Relaxed crystal structures

AgSbSe2 (R-3m), relaxed in HSEsol:
{"group": "R-3m", "cell": {"a": 4.053, "c": 19.354}, "sites": [["Ag", "3a", 0, 0, 0], ["Sb", "3b", 0, 0, 0.5], ["Se", "6c", 0, 0, 0.2515]]}

LaSbSe (P4/nmm), relaxed in HSEsol:
{"group": "P4/nmm", "origin": 2, "cell": {"a": 4.213, "c": 9.184}, "sites": [["La", "2c", 0.25, 0.25, 0.2962], ["Sb", "2a", 0.75, 0.25, 0], ["Se", "2c", 0.25, 0.25, 0.6292]]}

La3SbSe3 (R3c), relaxed in HSEsol:
{"group": "R3c", "cell": {"a": 12.83, "c": 8.014}, "sites": [["La", "18b", 0.8309, 0.0436, 0.4167], ["Sb", "6a", 0, 0, 0.1578], ["Se", "18b", 0.8854, 0.268, 0.6147]]}

Ac3SbSe3 (R3c), relaxed in HSEsol:
{"group": "R3c", "cell": {"a": 13.267, "c": 8.295}, "sites": [["Ac", "18b", 0.8315, 0.0431, 0.4167], ["Sb", "6a", 0, 0, 0.1578], ["Se", "18b", 0.8863, 0.2676, 0.6152]]}

La3SbSe3 (C2), relaxed in HSEsol:
{"group": "C2", "cell": {"a": 12.804, "b": 9.137, "c": 9.107, "beta": 134.39}, "sites": [["La", "2a", 0, 0, 0], ["La", "2b", 0, 0.2552, 0.5], ["La", "4c", 0.1233, 0.6247, 0.3722], ["La", "4c", 0.2425, 0.3725, 0.1159], ["Sb", "4c", 0.0781, 0.9536, 0.4107], ["Se", "4c", 0.0765, 0.2973, 0.2487], ["Se", "4c", 0.1741, 0.5496, 0.7491], ["Se", "4c", 0.1743, 0.7011, 0.0978]]}

ThSbSe (P4/nmm), relaxed in HSEsol:
{"group": "P4/nmm", "origin": 2, "cell": {"a": 4.241, "c": 8.63}, "sites": [["Th", "2c", 0.25, 0.25, 0.2857], ["Sb", "2a", 0.75, 0.25, 0], ["Se", "2c", 0.25, 0.25, 0.6332]]}

Ca3Th3Sb2Se6 (C2), relaxed in r2SCAN:
{"group": "C2", "cell": {"a": 12.77, "b": 9.059, "c": 9.083, "beta": 134.24}, "sites": [["Ca", "2a", 0, 0, 0], ["Th", "2b", 0, 0.2593, 0.5], ["Ca", "4c", 0.1215, 0.6266, 0.3733], ["Th", "4c", 0.2519, 0.3746, 0.1311], ["Sb", "4c", 0.0781, 0.9572, 0.4013], ["Se", "4c", 0.0617, 0.3161, 0.2388], ["Se", "4c", 0.1799, 0.5533, 0.7523], ["Se", "4c", 0.1893, 0.6968, 0.114]]}

La3SbSe3 (P213), relaxed in HSEsol:
{"group": "P2_13", "cell": {"a": 9.143}, "sites": [["La", "12b", 0.377, 0.0018, 0.247], ["Sb", "4a", 0.0782, 0.0782, 0.0782], ["Se", "4a", 0.5774, 0.5774, 0.5774], ["Se", "4a", 0.328, 0.328, 0.328], ["Se", "4a", 0.8229, 0.8229, 0.8229]]}

La3SbSe3 (Pnma), relaxed in HSEsol:
{"group": "Pnma", "cell": {"a": 12.516, "b": 4.369, "c": 15.38}, "sites": [["La", "4c", 0.7447, 0.25, 0.6474], ["La", "4c", 0.4384, 0.25, 0.1069], ["La", "4c", 0.4008, 0.25, 0.6044], ["Sb", "4c", 0.2256, 0.25, 0.2065], ["Se", "4c", 0.1559, 0.25, 0.486], ["Se", "4c", 0.4872, 0.25, 0.7888], ["Se", "4c", 0.4248, 0.25, 0.4099]]}

La3SbSe3 (P2221), relaxed in HSEsol:
{"group": "P222_1", "cell": {"a": 9.113, "b": 9.146, "c": 9.147}, "sites": [["La", "2a", 0.1311, 0, 0], ["La", "2b", 0.3725, 0.5, 0], ["La", "2c", 0, 0.6212, 0.25], ["La", "2d", 0.5, 0.8714, 0.25], ["La", "4e", 0.7494, 0.2549, 0.1273], ["Sb", "4e", 0.8298, 0.08, 0.8328], ["Se", "4e", 0.3293, 0.5743, 0.3246], ["Se", "4e", 0.0789, 0.3301, 0.0765], ["Se", "4e", 0.5718, 0.8198, 0.5741]]}
